Relaxed structures: Cmcm NbB(111) on P63/mmc Ti3Al(20-21)

3 cells of NbB(111) on 1 of Ti3Al(20-21), with [11-2] along [1-210]; the film is strained by +2.1% and −4.4% in the plane and +0.5% along its normal. The learned potential PET-MAD placed the film on the substrate, for up to three pairs of terminations. DFT then relaxed up to 6 Å on each side of the interface, with the rest of the substrate held and the rest of the film rigid, and the same atoms of each slab alone.

The interface (12 Al, 36 B, 36 Nb and 36 Ti atoms), relaxed in r2SCAN+rVV10:
120
Lattice="5.7405 0 0 2.8702 10.4991 0 0 0 38.4" pbc="T T F"
Al 2.869 1.094 6.833
Ti 4.312 6.392 6.843
Ti 7.16 6.392 6.845
Ti 5.739 1.16 6.858
Ti 2.866 3.964 7.128
Al 5.736 4.008 7.147
Ti 4.277 9.243 7.205
Ti 7.197 9.244 7.207
Ti 1.403 2.34 8.906
Ti 4.338 2.34 8.909
Ti 2.872 7.585 8.961
Al 5.74 7.588 8.951
Ti 1.414 5.169 9.333
Ti 4.323 5.169 9.329
Al 2.87 10.42 9.327
Ti 5.741 10.381 9.312
Al 5.74 3.521 11.145
Ti 4.282 8.764 11.116
Ti 7.199 8.764 11.117
Ti 2.871 3.537 11.177
Ti 1.405 1.101 11.518
Ti 4.335 1.101 11.518
Al 2.87 6.342 11.503
Ti 5.74 6.326 11.473
Ti 1.481 4.678 13.339
Ti 4.269 4.686 13.307
Al 2.874 9.997 13.302
Ti 5.757 10.001 13.368
Ti 5.736 2.266 13.677
Ti 4.279 7.523 13.663
Ti 7.218 7.519 13.652
Al 2.89 2.266 13.758
Al 2.897 5.839 15.514
Ti 5.784 5.882 15.469
Ti 4.36 0.649 15.644
Ti 1.42 0.667 15.559
Ti 2.851 8.658 15.668
Al 5.738 8.711 15.736
Ti 4.379 3.424 15.92
Ti 1.547 3.446 16.047
Ti 4.291 7.251 17.493
Ti 7.184 7.083 17.663
Ti 3.258 9.79 17.84
Al 2.903 1.714 17.873
Al 5.861 4.79 18.016
Ti 5.741 2.039 18.21
Ti 3.077 4.861 18.172
Ti 5.996 9.398 18.297
B 7.045 5.533 19.758
B 4.182 8.944 19.78
B 4.031 1.986 19.899
Nb 1.984 3.328 20.041
Nb 4.993 6.804 19.98
Nb 7.757 10.351 20.083
Nb 2.011 0.596 20.412
Nb 2.158 7.623 20.368
Nb 4.925 4.087 20.493
B 5.752 1.923 20.606
B 2.958 5.389 20.593
B 5.833 8.898 20.618
B 0.19 0.653 22.013
B 3.051 4.155 22.002
B 5.982 7.654 21.969
Nb 3.902 1.985 22.213
Nb 6.809 5.488 22.17
Nb 3.941 8.973 22.176
Nb 1.047 2.742 22.647
Nb 3.937 6.239 22.639
Nb 6.799 9.75 22.648
B 1.917 0.57 22.845
B 7.68 7.578 22.822
B 4.794 4.071 22.867
B 4.912 2.808 24.213
B 2.045 6.307 24.193
B 4.91 9.804 24.196
Nb 5.774 0.632 24.407
Nb 2.9 4.136 24.404
Nb 5.781 7.625 24.388
Nb 2.912 1.4 24.87
Nb 5.782 4.899 24.87
Nb 2.912 8.399 24.87
B 0.897 2.716 25.063
B 3.767 6.216 25.063
B 6.637 9.715 25.063
B 1.022 1.462 26.416
B 3.892 4.961 26.416
B 6.763 8.461 26.416
Nb 4.744 2.777 26.61
Nb 1.873 6.277 26.61
Nb 4.744 9.776 26.61
Nb 4.755 0.05 27.083
Nb 1.885 3.55 27.083
Nb 4.755 7.049 27.083
B 2.734 1.372 27.274
B 5.604 4.872 27.274
B 2.734 8.371 27.274
B 2.865 0.108 28.635
B 5.736 3.608 28.635
B 2.865 7.107 28.635
Nb 0.851 1.432 28.845
Nb 3.721 4.932 28.845
Nb 6.592 8.431 28.845
Nb 3.743 2.199 29.279
Nb 6.614 5.699 29.279
Nb 3.744 9.198 29.279
B 4.598 0.02 29.501
B 1.728 3.52 29.501
B 4.598 7.019 29.501
B 1.858 2.251 30.936
B 4.728 5.75 30.936
B 7.598 9.25 30.936
Nb 2.714 0.069 30.984
Nb 5.584 3.569 30.984
Nb 2.714 7.069 30.984
Nb 5.556 0.801 31.515
Nb 2.686 4.301 31.515
Nb 5.556 7.8 31.515
B 3.613 2.183 31.599
B 6.483 5.682 31.599
B 3.613 9.182 31.599

The strained slab of Cmcm NbB(111) alone (36 B and 36 Nb atoms), relaxed in r2SCAN+rVV10:
72
Lattice="5.7405 0 0 2.8702 10.4991 0 0 0 25.6" pbc="T T F"
B 4.113 2.002 6.956
Nb 2.147 3.361 7.026
B 6.983 5.502 6.956
Nb 5.017 6.861 7.026
B 4.113 9.002 6.956
Nb 7.887 10.36 7.026
Nb 2.133 0.614 7.557
B 5.856 1.92 7.58
Nb 5.003 4.114 7.557
B 2.985 5.42 7.58
Nb 2.133 7.613 7.557
B 5.856 8.92 7.58
B 0.227 0.652 9.04
B 3.097 4.152 9.04
B 5.967 7.652 9.04
Nb 3.962 1.98 9.262
Nb 6.832 5.479 9.262
Nb 3.962 8.979 9.262
Nb 1.105 2.736 9.688
Nb 3.976 6.236 9.688
Nb 6.846 9.735 9.688
B 1.971 0.567 9.914
B 4.841 4.067 9.914
B 7.712 7.567 9.914
B 4.957 2.805 11.265
B 2.086 6.305 11.265
B 4.957 9.804 11.265
Nb 5.813 0.627 11.457
Nb 2.942 4.126 11.457
Nb 5.813 7.626 11.457
Nb 2.95 1.395 11.93
Nb 5.82 4.895 11.93
Nb 2.95 8.395 11.93
B 0.935 2.712 12.123
B 3.805 6.211 12.123
B 6.675 9.711 12.123
B 1.06 1.457 13.476
B 3.931 4.957 13.476
B 6.801 8.457 13.476
Nb 4.782 2.773 13.671
Nb 1.912 6.272 13.671
Nb 4.782 9.772 13.671
Nb 4.793 0.046 14.143
Nb 1.923 3.545 14.143
Nb 4.793 7.045 14.143
B 2.772 1.368 14.335
B 5.642 4.868 14.335
B 2.772 8.367 14.335
B 2.904 0.104 15.696
B 5.774 3.603 15.696
B 2.904 7.103 15.696
Nb 0.889 1.428 15.905
Nb 3.76 4.928 15.905
Nb 6.63 8.427 15.905
Nb 3.782 2.195 16.339
Nb 6.652 5.694 16.339
Nb 3.782 9.194 16.339
B 4.636 0.016 16.562
B 1.766 3.515 16.562
B 4.636 7.015 16.562
Nb 2.752 0.065 18.044
B 1.896 2.246 17.996
Nb 5.622 3.565 18.044
B 4.766 5.746 17.996
Nb 2.752 7.064 18.044
B 7.636 9.246 17.996
Nb 5.595 0.797 18.576
Nb 2.724 4.296 18.576
Nb 5.595 7.796 18.576
B 3.651 2.178 18.659
B 6.521 5.678 18.659
B 3.651 9.178 18.659
